Relaxed structures from a DFT study of an O vacancy near the interface of amorphous ZrO2 on amorphous Al2O3

They can include metastable forms and reference structures, such as a clean host or a free molecule. Learned potentials proposed many of the starting structures, and made any amorphous part.

A periodic cell (Al104O315Zr80, charge +1, net moment 1 μB), relaxed in HSE06:
499
Lattice="11 11 0 -11 11 0 0 0 23.5601" pbc="T T T"
O 0.721 4.497 0.099
O 0.735 15.507 0.117
Zr 0.038 6.521 0.172
Zr 0.021 17.529 0.215
Zr 1.117 9.464 0.317
Zr 1.151 20.48 0.3
Zr -6.385 13.218 0.435
Zr 4.634 13.229 0.438
O -1.393 3.058 0.505
O 3.876 5.364 0.5
O -3.993 7.161 0.486
O 6.94 7.187 0.488
O 2.318 11.127 0.501
O -8.667 11.154 0.49
O -1.381 14.056 0.513
O 3.89 16.351 0.491
Zr -2.893 12.804 0.783
Zr 8.096 12.761 0.782
O -1.09 8.145 0.99
Zr -3.032 8.804 0.975
Zr -6.574 9.988 1.028
Zr 4.415 10.002 1.036
Zr 7.911 8.854 1.056
O -1.183 19.072 1.059
O -2.506 10.911 1.338
O 8.497 10.894 1.348
O -6.678 7.716 1.443
O 4.331 7.733 1.443
O 1.336 18.667 1.445
O 1.364 7.619 1.456
O 0.851 1.912 1.624
O -3.556 4.931 1.594
O 0.876 12.91 1.633
O -3.54 15.956 1.554
O -4.755 9.709 1.721
O 6.211 9.773 1.789
Zr -5.599 5.7 1.941
Zr 5.435 5.762 1.908
O -6.661 12.012 1.997
O 4.287 12.021 1.986
O -5.994 14.621 2.044
O 4.998 14.613 2.048
Zr -0.044 3.762 2.121
O -0.785 5.741 2.073
O -0.778 16.682 2.08
O 0.581 9.935 2.225
Zr 0.052 14.767 2.162
O 0.567 20.984 2.216
O 6.904 12.588 2.515
O -7.842 9.802 2.611
O 3.176 9.798 2.644
Zr -8.982 11.596 2.743
O -4.038 12.604 2.652
Zr 2.019 11.561 2.752
Zr -0.325 8.099 2.916
Zr -0.347 19.226 2.936
O 1.631 4.247 2.968
O -2.484 8.921 3.05
O 8.464 8.994 3.106
O 1.677 15.296 3.053
Zr 3.02 7.854 3.249
Zr -3.554 10.712 3.241
Zr 2.994 18.848 3.225
Zr -2.6 16.363 3.331
O -4.244 17.709 3.3
Zr -2.655 5.335 3.389
O 3.962 6.081 3.363
O -4.284 6.685 3.354
Zr 7.388 10.781 3.405
O 3.956 17.063 3.384
O -1.476 3.571 3.594
Zr 5.173 13.297 3.612
Zr -5.853 13.375 3.612
O -1.395 14.548 3.612
O 1.301 6.93 3.95
O 1.219 18.108 3.929
O 3.27 12.547 4.118
O -7.738 12.652 4.091
O -3.874 14.932 4.13
O 9.023 11.682 4.218
O 7 14.938 4.214
O -1.489 6.948 4.311
O -1.527 17.99 4.307
O -2.076 11.589 4.351
Zr 2.638 4.868 4.499
O 6.109 9.605 4.503
O -4.791 9.743 4.512
O -10.015 11.72 4.46
O 0.955 11.7 4.463
Zr 2.761 15.829 4.609
O -6.52 14.997 4.746
O 0.087 9.002 4.758
O 4.484 14.823 4.757
O -0.016 20.061 4.832
Zr -3.431 7.945 4.873
Zr 7.504 7.939 4.872
O -7.446 8.396 5.037
Zr -2.527 13.466 5.002
Zr 8.354 13.487 5.035
O 3.546 8.348 5.094
O 6.497 12.453 5.088
O -4.672 12.97 5.403
O 1.737 3.387 5.617
Zr -0.58 10.742 5.571
Zr 10.371 10.829 5.55
O 1.767 14.342 5.643
O -3.378 6.007 5.689
O 8.566 9.528 5.735
O -3.445 16.977 5.662
Zr 0.271 7.144 5.774
O -2.283 9.369 5.792
Zr 0.186 18.17 5.762
Zr -8.682 12.401 5.971
Zr 2.32 12.362 5.977
Zr -4.849 15.33 5.96
Zr 5.942 15.73 6.003
Zr -6.176 9.444 6.146
O 1.762 16.873 6.088
O 1.938 5.906 6.201
Zr 4.809 9.429 6.183
O -0.972 1.903 6.27
O -6.843 11.401 6.264
O 4.165 11.407 6.33
O -0.911 12.91 6.261
O -0.643 5.464 6.488
O -0.704 16.46 6.487
O 4.27 16.879 6.492
O -4.507 8.303 6.58
O 6.476 8.284 6.632
O -3.161 3.553 6.674
O -3.02 14.548 6.679
O 1.286 10.818 6.782
O -9.706 10.866 6.78
O 5.013 14.243 7.208
O -6.161 14.262 7.237
Zr 0.766 15.135 7.245
Zr 0.805 4.155 7.28
O 0.919 8.116 7.415
O 1.095 19.045 7.361
Zr -5.284 12.36 7.49
Zr 5.766 12.352 7.525
Zr -2.45 5.355 7.583
O 9.948 10.441 7.608
O -1.083 10.498 7.62
O -3.239 11.789 7.57
O 7.792 11.78 7.626
Zr -2.488 16.456 7.556
Zr -3.119 9.52 7.664
Zr 7.867 9.549 7.653
Zr 2.958 17.857 7.664
O -4.581 16.249 7.847
O 1.654 2.344 7.899
O -7.237 8.723 7.916
O -5.159 10.297 7.941
O 1.664 13.328 7.915
O -2.063 18.545 7.905
O -4.498 5.302 7.976
Zr 2.684 7.064 8.048
O -2.127 7.515 7.981
O 3.709 8.81 7.99
O 5.852 10.295 7.981
Zr -1.513 12.63 8.233
Zr -1.448 1.593 8.252
O -0.93 3.717 8.391
O -0.91 14.736 8.43
Zr 0.757 20.826 8.434
Zr 0.697 9.934 8.517
O 1.649 16.426 8.511
O 1.473 5.448 8.656
O -7.015 11.961 8.89
O 4.041 12.001 8.945
Zr -5.9 15.25 9.015
Zr 5.183 15.223 9.025
O -4.845 13.425 9.228
O 6.209 13.398 9.268
O 4.163 17.057 9.438
O 0.058 0.751 9.505
O 4.149 6.046 9.527
Zr -6.67 10.015 9.532
O -0.001 11.783 9.51
O -2.343 5.543 9.611
O -2.55 9.504 9.638
O 8.438 9.478 9.638
Zr 4.319 10.057 9.589
O -2.403 16.586 9.583
O 3.233 3.629 9.785
O -8.796 10.384 9.8
O 2.189 10.466 9.844
Zr -8.744 12.734 9.785
Zr 2.272 12.799 9.805
O 3.302 14.637 9.755
Zr -1.58 7.488 9.987
Zr -1.591 18.509 9.983
O 0.08 19.682 10.025
O -2.007 2.177 10.115
O 0.08 8.709 10.062
O -2.065 13.204 10.105
O 2.315 7.39 10.207
O -5.195 8.515 10.165
O 5.787 8.528 10.198
O 2.331 18.385 10.274
Zr 2.234 16.318 10.467
Zr -1.354 4.058 10.635
Zr 2.189 5.274 10.552
Zr -1.376 15.088 10.61
O 0.85 3.714 10.68
O -5.205 10.979 10.704
O 0.897 14.758 10.655
O 5.782 10.976 10.784
O -0.37 6.083 11.13
Zr -6.482 7.281 11.098
Zr 4.525 7.282 11.135
Zr -5.397 12.924 11.118
Zr 5.587 12.926 11.142
O -5.39 15.064 11.071
O 5.645 15.071 11.069
O -0.413 17.086 11.116
Zr -3.734 9.689 11.241
Zr 7.271 9.686 11.256
Zr -0.801 0.843 11.454
O -7.317 9.103 11.45
O 3.639 9.095 11.464
Zr -0.827 11.885 11.453
O -7.311 12.611 11.451
O 3.675 12.652 11.486
O -2.602 7.891 11.63
Zr 1.54 8.958 11.593
O -2.601 18.89 11.64
Zr 1.574 19.93 11.552
O 1.289 1.423 11.761
O 1.272 12.457 11.762
O -2.792 11.401 11.963
O 8.226 11.386 11.961
O -2.738 15.483 12.148
O -2.715 4.468 12.166
O 3.237 5.963 12.228
O -4.821 6.572 12.225
O 6.173 6.567 12.238
O -0.816 13.765 12.225
O 3.273 16.917 12.2
O -0.815 2.711 12.273
Al -4.434 4.845 12.29
O -0.046 10.132 12.288
Al -4.456 15.832 12.288
O -0.036 21.099 12.283
Al 0.882 3.155 12.393
Al 0.889 14.202 12.373
Al -0.223 6.282 12.887
Al -8.265 12.214 12.919
Al 2.713 12.237 12.937
O -4.548 13.137 12.944
O 6.459 13.125 12.949
Al -0.225 17.288 12.876
O 1.136 7.474 13.021
O 1.154 18.455 13.004
O 0.692 4.784 13.225
Al -3.462 7.377 13.152
O -4.05 9.13 13.204
O 6.946 9.121 13.214
O 0.669 15.794 13.242
Al -3.461 18.371 13.16
O -8.883 10.466 13.41
O 2.106 10.476 13.41
Al -2.891 12.378 13.53
Al 8.119 12.361 13.529
O 2.223 2.894 13.552
O 2.205 13.913 13.56
O -1.89 6.343 13.711
O -1.895 17.346 13.71
Al 2.752 6.611 13.838
O -6.754 11.648 13.826
O 4.231 11.659 13.84
O -1.17 11.784 13.84
Al 2.762 17.589 13.808
O 9.824 11.741 13.862
O -4.363 4.637 14.051
Al -2.577 4.569 14.145
O -7.435 8.192 14.144
Al 0.312 10.697 14.058
O -4.374 15.637 14.054
Al -2.585 15.586 14.14
Al 0.321 21.672 14.055
O 3.556 8.204 14.165
Al -7.418 10.019 14.439
Al 3.574 10.03 14.446
Al -5.387 12.549 14.405
Al 5.616 12.541 14.413
O -2.341 2.835 14.463
O -2.338 13.854 14.45
O 4.381 5.878 14.676
O -3.975 11.497 14.731
O 7.026 11.487 14.732
O 4.389 16.869 14.66
Al 1.521 4.082 14.848
O -4.227 7.321 14.918
O 6.77 7.321 14.931
Al -4.152 9.727 14.864
Al 6.851 9.721 14.873
Al 1.515 15.089 14.856
O 0.855 1.196 15.077
Al -0.774 2.119 15.091
O 0.853 12.203 15.083
Al -0.774 13.139 15.093
Al -6.088 7.537 15.186
Al 4.911 7.547 15.203
O 1.94 5.831 15.264
Al -5.593 15.629 15.312
Al 5.412 15.624 15.303
O 1.953 16.832 15.259
O -0.2 9.655 15.394
O -0.184 20.642 15.403
O -0.17 3.834 15.502
O -5.822 9.508 15.455
O 5.178 9.513 15.461
O -0.17 14.838 15.52
O -5.782 13.825 15.574
O 5.223 13.829 15.566
O -2.781 9.185 15.837
O 8.226 9.179 15.841
O -2.57 5.213 15.975
O -7.936 10.802 15.962
O 3.049 10.794 15.969
O -2.574 16.22 15.979
Al -2.792 7.307 16.073
Al -2.792 18.305 16.085
O 2.379 3.186 16.174
Al -8.823 12.334 16.224
Al 2.176 12.335 16.232
O 2.378 14.186 16.179
O -1.022 7.089 16.387
O -1.021 18.085 16.395
Al -1.682 10.43 16.537
Al 9.33 10.42 16.54
O -1.375 12.23 16.488
O 9.633 12.218 16.498
Al -0.77 5.185 16.62
Al -0.768 16.192 16.63
Al 0.045 8.469 16.684
Al 0.053 19.458 16.691
O -6.678 7.353 16.846
O 4.324 7.367 16.862
Al 2.227 6.247 17.002
Al 2.24 17.247 16.997
O -5.16 15.896 17.064
O 5.843 15.884 17.059
Al -6.663 10.304 17.181
Al 4.342 10.305 17.18
O 1.614 7.924 17.344
Al -5.509 13.409 17.34
Al 5.491 13.416 17.333
O 1.621 18.92 17.351
Al -3.372 4.668 17.511
O -5.709 11.732 17.493
O 5.28 11.742 17.456
Al -3.375 15.681 17.518
O 0.686 5.518 17.569
O -3.768 13.864 17.551
O 7.237 13.853 17.554
O 0.693 16.524 17.575
O -3.639 7.137 17.661
Al -2.498 12.673 17.736
Al 8.503 12.657 17.741
O -3.634 18.139 17.677
O -0.656 9.712 17.813
O -2.99 10.997 17.787
O 8.017 10.979 17.801
O -0.65 20.698 17.822
O -8.562 12.536 17.935
O 2.431 12.538 17.942
Al 2.504 3.378 17.964
Al -5.38 7.612 17.98
Al 5.625 7.62 17.995
Al 2.501 14.38 17.969
O -1.445 4.362 18.11
O 3.156 5.177 18.075
O -1.447 15.378 18.121
O 3.159 16.175 18.077
O -5.474 9.334 18.191
O 5.537 9.343 18.197
O -8.035 10.064 18.405
O 2.974 10.068 18.409
Al 4.861 4.975 18.613
O -6.637 14.16 18.566
O 4.364 14.158 18.568
Al 4.864 15.971 18.611
Al 2.119 8.659 18.88
Al 6.886 10.234 18.879
Al -4.135 10.257 18.853
Al 2.114 19.655 18.888
O 1.133 3.55 19.138
O 1.133 14.556 19.146
Al 0.11 5.055 19.242
O -1.862 2.026 19.314
O -3.399 5.117 19.26
O -5.702 6.569 19.331
O 5.298 6.571 19.343
O -1.873 13.043 19.312
O -3.404 16.119 19.272
Al 0.113 16.062 19.251
Al -2.971 6.957 19.421
Al -0.336 10.375 19.425
Al -8.355 11.506 19.439
Al 2.645 11.509 19.445
Al -2.975 17.954 19.448
Al -0.335 21.364 19.434
O -3.323 8.863 19.629
O -1.244 6.825 19.654
O 7.666 8.839 19.67
O -10.175 11.62 19.747
O -1.248 17.83 19.687
Al -2.216 3.808 19.757
O 0.656 8.977 19.84
O 0.824 11.626 19.755
Al -2.217 14.819 19.768
O 0.659 19.971 19.861
O 3.01 7.913 20.186
O 3.016 18.909 20.187
O 1.099 6.205 20.251
O -4.329 11.414 20.262
O 6.674 11.405 20.265
O 1.094 17.211 20.271
Al 0.947 2.301 20.373
Al 0.951 13.309 20.383
O -5.704 15.411 20.42
O 5.303 15.412 20.418
O -8.295 13.001 20.465
O 2.706 13.005 20.467
Al 0.003 7.545 20.618
O 9.419 10.749 20.591
O -1.582 10.775 20.579
Al -7.074 14.215 20.583
Al 3.933 14.214 20.579
O -0.783 4.203 20.735
Al 8.244 12.246 20.692
Al -2.763 12.261 20.689
O -0.781 15.201 20.747
Al -0.001 18.549 20.653
O -7.289 10.642 20.762
O 3.706 10.644 20.771
Al 2.679 6.305 21.036
O -3.223 14.001 21.009
O 7.785 13.991 21
Al 2.681 17.305 21.04
Al -5.227 6.048 21.095
Al 5.755 6.046 21.107
O -3.727 6.99 21.117
O -3.729 17.968 21.157
Al -3.771 8.721 21.319
Al -7.042 8.901 21.34
O 2.955 4.532 21.373
Al 7.219 8.702 21.368
Al 3.943 8.903 21.351
Al -5.753 11.287 21.433
Al 5.247 11.286 21.437
O 2.961 15.535 21.369
O -5.353 9.374 21.644
O -5.987 13.215 21.604
O 5.02 13.212 21.591
O 5.635 9.369 21.658
Al -4.66 14.433 21.817
Al 6.349 14.43 21.806
O -6.61 6.934 21.877
O 4.372 6.932 21.882
O 0.423 2.391 22.088
O 0.434 13.398 22.101
O 0.096 8.045 22.325
Al -1.528 10.627 22.331
Al 9.462 10.599 22.35
O 0.091 19.068 22.365
Al -0.672 3.835 22.539
O -4.557 5.043 22.496
O -2.571 12.026 22.478
O 8.424 12.005 22.471
O -4.582 16.04 22.513
O -2.66 9.285 22.565
O 8.325 9.27 22.61
Al -0.664 14.845 22.556
O 2.031 6.389 22.769
O 2.042 17.397 22.777
O -1.595 5.477 22.943
O -1.595 16.493 22.943
O -7.827 8.886 23.047
O 0.026 10.922 23.045
O 0.028 21.919 23.046
Al 2.511 4.548 23.145
O 3.152 8.878 23.052
Al 2.514 15.544 23.138
O -5.913 11.335 23.223
O 5.092 11.342 23.227
Al 1.263 1.532 23.457
O 2.76 2.777 23.455
Al -3.263 5.64 23.517
Al 3.544 7.079 23.516
Al 1.28 12.527 23.463
O -4.458 13.692 23.506
O 6.551 13.701 23.485
O 2.771 13.773 23.45
Al -3.274 16.701 23.483
Al 3.566 18.07 23.504

A periodic cell (Al104O315Zr80), relaxed in HSE06:
499
Lattice="11 11 0 -11 11 0 0 0 23.5601" pbc="T T T"
O 0.716 4.511 0.125
O 0.716 15.507 0.149
Al 3.298 18.131 0.081
Zr 0.019 6.537 0.196
Zr 0.026 17.551 0.176
Zr 1.124 9.48 0.337
Zr -6.37 13.238 0.434
Zr 4.624 13.223 0.434
Zr 1.091 20.463 0.392
O -1.39 3.066 0.528
O 3.853 5.362 0.506
O -3.989 7.212 0.5
O 7.099 7.232 0.49
O 2.31 11.154 0.514
O -1.386 14.074 0.512
O -8.705 11.136 0.578
O 3.748 16.413 0.553
Zr -2.883 12.787 0.78
Zr 8.111 12.78 0.81
O -1.089 8.173 1.02
Zr -3.041 8.876 1.039
Zr -6.573 9.987 1.042
Zr 4.463 9.988 1.048
Zr 8.027 8.883 1.054
O -0.93 19.258 1.062
O 1.624 18.564 1.284
O 4.35 7.717 1.441
O -6.649 7.765 1.438
O -2.478 10.921 1.359
O 8.545 10.924 1.408
O 1.382 7.627 1.455
O -3.574 4.965 1.588
O -3.56 15.968 1.595
O 0.85 1.921 1.673
O 0.877 12.95 1.651
O -4.752 9.794 1.754
O 6.283 9.764 1.751
Zr 5.38 5.715 1.949
Zr -5.636 5.775 1.889
O 4.328 12.017 1.986
O -6.685 12.056 1.999
O -5.995 14.637 2.033
O 4.991 14.63 2.005
O -0.794 5.76 2.085
O -0.782 16.822 2.112
Zr -0.013 3.785 2.172
Zr 0.028 14.809 2.162
O 0.607 9.941 2.255
O 0.711 20.839 2.37
O -4.066 12.617 2.522
O 3.198 9.801 2.627
O 6.94 12.595 2.584
O -7.721 9.849 2.7
Zr 2.035 11.58 2.747
Zr -8.934 11.588 2.776
Zr -0.35 8.127 2.945
O 1.624 4.286 3.047
O 8.485 8.936 3.11
O -2.52 8.972 3.09
O 1.61 15.319 3.114
Zr -0.338 19.08 3.066
Zr 2.982 7.858 3.228
O -4.312 6.697 3.349
Zr 2.996 18.899 3.257
Zr -2.687 5.348 3.377
O 3.932 6.084 3.381
Zr -3.611 10.791 3.361
Zr 7.421 10.76 3.406
Zr -2.662 16.338 3.392
O 3.95 17.108 3.375
O -4.313 17.674 3.373
O -1.495 3.593 3.609
Zr -5.814 13.336 3.604
Zr 5.172 13.362 3.602
O -1.48 14.57 3.558
O 1.259 18.092 3.915
O 1.244 7.013 3.961
O -7.71 12.601 4.132
O 3.287 12.561 4.103
O -1.97 11.645 4.222
O 9.022 11.696 4.239
O -3.991 14.903 4.186
O 6.969 14.941 4.211
O -1.534 6.969 4.319
O -1.58 17.961 4.379
O -4.864 9.618 4.483
O 6.099 9.597 4.491
O -10.01 11.717 4.483
O 0.973 11.721 4.459
Zr 2.692 4.873 4.6
Zr 2.706 15.956 4.633
O -6.529 14.912 4.719
O 4.441 14.891 4.711
O 0.016 9.021 4.806
Zr 7.486 7.935 4.889
Zr -3.477 7.966 4.857
Zr -2.596 13.454 4.989
Zr 8.335 13.504 5.041
O -0.073 19.971 4.96
O -7.489 8.382 5.12
O 3.503 8.377 5.073
O -4.502 12.466 5.08
O 6.447 12.513 5.184
Zr -0.605 10.785 5.548
Zr 10.4 10.83 5.541
O 1.76 3.373 5.652
O -3.425 6.012 5.684
O -2.389 9.497 5.75
O 8.531 9.585 5.694
O 1.847 14.378 5.669
O -3.425 16.97 5.693
Zr 0.216 7.162 5.796
Zr -8.655 12.393 5.994
Zr 2.322 12.37 5.953
Zr -5.004 15.585 5.97
Zr 5.883 15.758 5.98
Zr -0.05 18.144 6.054
O 1.852 5.922 6.183
Zr -6.18 9.434 6.158
Zr 4.785 9.416 6.166
O 1.643 16.92 6.155
O -0.977 1.931 6.273
O -6.83 11.4 6.316
O 4.135 11.386 6.301
O -0.961 12.89 6.265
O -0.739 16.165 6.281
O -0.678 5.45 6.49
O 4.184 16.884 6.452
O -4.51 8.291 6.609
O -3.179 3.569 6.682
O 6.52 8.321 6.663
O -3.19 14.455 6.66
O 1.288 10.828 6.77
O -9.709 10.875 6.795
O -6.036 14.198 7.131
O 4.938 14.27 7.187
Zr 0.777 15.116 7.229
Zr 0.792 4.156 7.276
O 0.997 8.081 7.418
Zr 5.728 12.4 7.446
O 1.136 19.096 7.436
Zr -5.221 12.344 7.5
Zr -2.428 16.254 7.529
Zr -2.493 5.373 7.561
Zr 7.816 9.73 7.579
O -1.062 10.452 7.608
O 9.929 10.479 7.603
O -3.211 11.755 7.63
O 7.776 11.835 7.625
Zr -3.124 9.513 7.659
Zr 2.91 17.893 7.668
O -1.542 18.266 7.66
O 1.64 2.344 7.923
Zr 2.803 6.945 7.932
O -2.092 7.529 7.936
O 5.823 10.35 7.934
O 1.604 13.3 7.911
O -4.492 16.24 7.942
O -4.554 5.317 7.961
O -7.218 8.72 7.959
O 3.739 8.762 7.975
O -5.148 10.288 7.965
Zr -1.474 12.579 8.243
Zr -1.431 1.635 8.251
O -0.925 3.726 8.411
O -0.961 14.723 8.409
Zr 0.729 9.88 8.469
O 1.585 16.447 8.535
Zr 0.754 20.867 8.459
O 1.511 5.451 8.628
O -6.984 11.985 8.92
O 4.01 12.001 8.912
Zr -5.908 15.253 8.943
Zr 5.138 15.229 9.018
O -4.835 13.422 9.216
O 6.176 13.414 9.222
O 4.122 17.058 9.44
O 0.041 0.763 9.515
O 4.148 6.045 9.508
O 8.376 9.249 9.469
Zr -6.659 10.027 9.545
O 0.01 11.738 9.519
O -2.364 5.56 9.59
O -2.55 9.482 9.645
Zr 4.317 10.053 9.563
O -2.365 16.581 9.557
O 3.238 3.627 9.782
O -8.791 10.411 9.81
O 2.198 10.431 9.82
Zr -8.728 12.756 9.797
Zr 2.261 12.779 9.784
O 3.258 14.635 9.753
Zr -1.513 18.436 9.913
Zr -1.585 7.496 9.978
O 0.073 19.71 10.04
O -2.024 2.19 10.116
O 0.082 8.693 10.052
O -2.042 13.178 10.109
O 2.338 7.385 10.199
O -5.198 8.513 10.184
O 5.777 8.526 10.181
O 2.308 18.394 10.3
Zr 2.203 5.289 10.535
Zr 2.183 16.327 10.475
Zr -1.363 4.079 10.628
O 0.862 14.736 10.644
Zr -1.375 15.053 10.608
O 0.852 3.738 10.681
O -5.197 10.986 10.728
O 5.838 10.965 10.71
O -5.39 15.079 11.039
O -0.391 6.085 11.128
Zr -6.502 7.278 11.093
Zr 4.519 7.282 11.118
Zr -5.414 12.945 11.096
Zr 5.603 12.907 11.099
O 5.63 15.058 11.057
O -0.353 17.072 11.097
Zr 7.304 9.627 11.184
Zr -3.735 9.681 11.245
Zr -0.788 0.865 11.457
O -7.32 9.108 11.455
O 3.65 9.103 11.457
Zr -0.813 11.855 11.456
O -7.315 12.626 11.473
O 3.696 12.612 11.46
O -2.603 7.879 11.634
Zr 1.551 8.944 11.565
O -2.532 18.865 11.589
Zr 1.576 19.941 11.566
O 1.288 12.445 11.749
O 1.29 1.443 11.768
O 8.251 11.335 11.914
O -2.773 11.38 11.965
O -2.731 15.474 12.129
O -2.731 4.473 12.151
O 3.248 5.959 12.224
O -4.835 6.567 12.223
O 6.198 6.575 12.205
O -0.814 13.74 12.235
O 3.267 16.914 12.204
O -0.817 2.732 12.268
Al -4.451 4.839 12.277
O -0.033 10.114 12.293
Al -4.451 15.836 12.255
O -0.029 21.116 12.283
Al 0.883 3.178 12.392
Al 0.889 14.181 12.366
Al -0.228 6.286 12.884
Al -8.268 12.227 12.934
Al 2.73 12.225 12.919
O -4.545 13.13 12.922
O 6.475 13.103 12.914
Al -0.206 17.281 12.865
O 1.141 7.467 13.01
O 1.153 18.46 13.014
Al -3.422 18.36 13.114
O 0.685 4.793 13.236
Al -3.469 7.367 13.153
O -4.051 9.121 13.211
O 6.983 9.109 13.151
O 0.685 15.783 13.224
O -8.881 10.471 13.408
O 2.112 10.483 13.414
Al 8.122 12.345 13.497
Al -2.887 12.37 13.517
O 2.217 2.907 13.56
O 2.207 13.892 13.554
O -1.894 6.333 13.71
O -1.877 17.33 13.685
Al 2.754 6.612 13.832
O -6.763 11.657 13.845
O 4.243 11.658 13.832
O 9.825 11.749 13.847
O -1.165 11.77 13.847
Al 2.767 17.588 13.81
O -4.371 4.629 14.04
O -4.367 15.65 14.026
Al -2.584 4.566 14.135
Al -10.677 10.678 14.052
Al 0.32 10.686 14.064
Al -2.582 15.577 14.123
O -7.437 8.192 14.152
O 3.553 8.207 14.158
O -2.35 2.829 14.444
Al -7.422 10.021 14.442
Al 3.583 10.031 14.439
Al 5.632 12.537 14.393
Al -5.383 12.556 14.395
O -2.342 13.847 14.442
O 4.392 5.891 14.666
O -3.975 11.498 14.721
O 7.036 11.468 14.696
O 4.39 16.873 14.671
Al 6.866 9.695 14.825
Al 1.521 15.077 14.848
Al 1.516 4.084 14.856
O -4.229 7.312 14.926
O 6.789 7.342 14.899
Al -4.155 9.731 14.864
O 0.85 1.2 15.076
Al -0.784 2.123 15.085
O 0.847 12.191 15.104
Al -0.778 13.125 15.093
Al -6.088 7.541 15.198
Al 4.92 7.559 15.189
O 1.948 5.831 15.265
Al -5.58 15.643 15.293
Al 5.415 15.625 15.303
O 1.955 16.821 15.252
O 5.196 9.509 15.429
O -0.199 9.642 15.398
O -0.184 20.647 15.396
O -0.179 3.834 15.505
O -5.823 9.509 15.454
O -5.776 13.85 15.546
O -0.171 14.829 15.501
O 5.233 13.825 15.551
O -2.788 9.184 15.843
O 8.233 9.185 15.822
O -2.577 5.207 15.979
O -7.96 10.785 15.963
O 3.062 10.789 15.967
O -2.574 16.219 15.964
Al -2.805 7.309 16.092
Al -2.789 18.315 16.075
O 2.373 3.184 16.181
Al -8.828 12.328 16.231
Al 2.185 12.329 16.233
O 2.385 14.18 16.176
O -1.032 7.086 16.399
O -1.019 18.086 16.381
Al -1.686 10.421 16.544
Al 9.325 10.425 16.534
O -1.398 12.22 16.487
O 9.626 12.225 16.494
Al -0.778 5.184 16.626
Al -0.77 16.186 16.611
Al 0.043 8.462 16.691
Al 0.053 19.462 16.684
O -6.675 7.364 16.86
O 4.342 7.384 16.852
Al 2.219 6.241 17.004
Al 2.237 17.24 16.993
O -5.154 15.898 17.054
O 5.839 15.879 17.064
Al -6.663 10.312 17.174
Al 4.348 10.308 17.183
Al -5.516 13.43 17.314
Al 5.49 13.424 17.325
O 1.619 18.915 17.342
O 1.613 7.918 17.35
O -5.734 11.758 17.419
O 5.276 11.752 17.448
Al -3.375 4.661 17.512
O -3.771 13.858 17.537
O 7.236 13.852 17.54
Al -3.368 15.668 17.505
O 0.694 16.503 17.548
O 0.683 5.513 17.57
O -3.651 7.145 17.681
Al -2.516 12.657 17.741
Al 8.499 12.66 17.744
O -3.63 18.157 17.666
O -0.654 9.708 17.818
O -2.992 10.976 17.814
O 8.018 10.981 17.798
O -0.65 20.707 17.812
O -8.563 12.535 17.941
O 2.446 12.536 17.943
Al 2.508 3.374 17.972
Al -5.39 7.629 18.007
Al 5.632 7.632 17.99
Al 2.509 14.379 17.969
O -1.442 4.366 18.121
O 3.16 5.184 18.074
O -1.447 15.367 18.103
O 3.167 16.172 18.07
O -5.466 9.357 18.195
O 5.549 9.356 18.199
O -8.031 10.068 18.402
O 2.974 10.061 18.409
Al 4.869 4.985 18.611
O -6.63 14.17 18.563
O 4.377 14.163 18.581
Al 4.873 15.979 18.628
Al 2.119 8.653 18.888
Al -4.113 10.223 18.899
Al 6.901 10.236 18.891
Al 2.123 19.654 18.878
O 1.133 14.545 19.139
O 1.14 3.549 19.15
Al 0.113 5.046 19.248
Al 0.115 16.056 19.228
O -1.89 2.045 19.321
O -3.409 5.106 19.257
O 5.306 6.582 19.338
O -1.882 13.039 19.31
O -3.402 16.118 19.252
O -5.712 6.579 19.36
Al -0.33 10.372 19.43
Al -8.35 11.502 19.449
Al 2.654 11.504 19.447
Al -2.971 17.954 19.436
Al -0.327 21.372 19.425
Al -3.005 6.936 19.461
O -1.243 17.815 19.649
O -1.274 6.828 19.689
O -3.354 8.824 19.69
O 7.69 8.847 19.675
Al -2.218 3.82 19.774
O 0.654 8.97 19.845
O -10.171 11.628 19.759
O 0.832 11.623 19.757
Al -2.214 14.819 19.763
O 0.66 19.975 19.838
O 1.092 6.213 20.245
O 3.014 7.912 20.195
O 1.117 17.22 20.189
O 3.021 18.917 20.177
O -4.336 11.405 20.273
O 6.681 11.415 20.271
Al 0.961 2.306 20.398
Al 0.963 13.307 20.386
O -5.703 15.427 20.427
O 5.31 15.424 20.444
O -8.283 13.005 20.465
O 2.717 12.999 20.467
Al -0.012 7.545 20.633
O -1.585 10.764 20.574
O 9.429 10.781 20.58
Al -7.066 14.222 20.588
Al 3.944 14.211 20.582
Al 0.008 18.537 20.61
O -0.777 4.203 20.748
Al -2.769 12.259 20.692
Al 8.239 12.269 20.712
O -0.78 15.212 20.743
O -7.295 10.634 20.77
O 3.719 10.637 20.766
Al 2.669 6.307 21.043
O -3.222 14.008 21.004
O 7.793 14.02 21.04
Al 2.682 17.306 21.021
Al 5.759 6.059 21.113
O -3.721 17.971 21.14
Al -5.307 6.067 21.173
O -3.764 6.949 21.173
O 2.95 4.533 21.377
Al -3.798 8.685 21.389
Al 7.246 8.701 21.377
Al -7.072 8.88 21.388
Al 3.956 8.898 21.362
Al -5.766 11.28 21.445
Al 5.255 11.283 21.439
O 2.963 15.525 21.358
O -5.978 13.224 21.599
O 5.03 13.213 21.599
O -5.376 9.363 21.687
O 5.655 9.364 21.653
Al -4.652 14.445 21.825
Al 6.345 14.445 21.839
O -6.697 6.948 21.938
O 4.374 6.938 21.893
O 0.429 2.397 22.112
O 0.437 13.409 22.101
O 0.083 8.051 22.337
Al -1.531 10.613 22.331
Al 9.494 10.625 22.33
O 0.043 19.044 22.314
O -2.569 12.017 22.466
O 8.437 12.012 22.491
O -4.576 16.061 22.528
Al -0.677 3.842 22.564
O -4.637 5.049 22.579
O -2.665 9.284 22.591
O 8.369 9.293 22.6
Al -0.669 14.847 22.559
O 1.942 17.351 22.681
O 2.021 6.394 22.766
O -1.611 5.486 22.951
O -1.591 16.491 22.956
Al 2.495 4.543 23.15
O -7.908 8.92 23.056
O 3.162 8.888 23.062
O 0.023 10.924 23.05
Al 2.486 15.551 23.126
O 0.027 21.937 23.084
O 5.085 11.329 23.221
O -5.939 11.35 23.228
O 2.765 13.782 23.443
Al 1.251 1.528 23.504
O 2.755 2.771 23.465
Al -3.283 5.689 23.517
Al 3.53 7.082 23.524
Al 1.272 12.55 23.479
O -4.446 13.705 23.489
O 6.555 13.678 23.501
Al -3.262 16.684 23.52
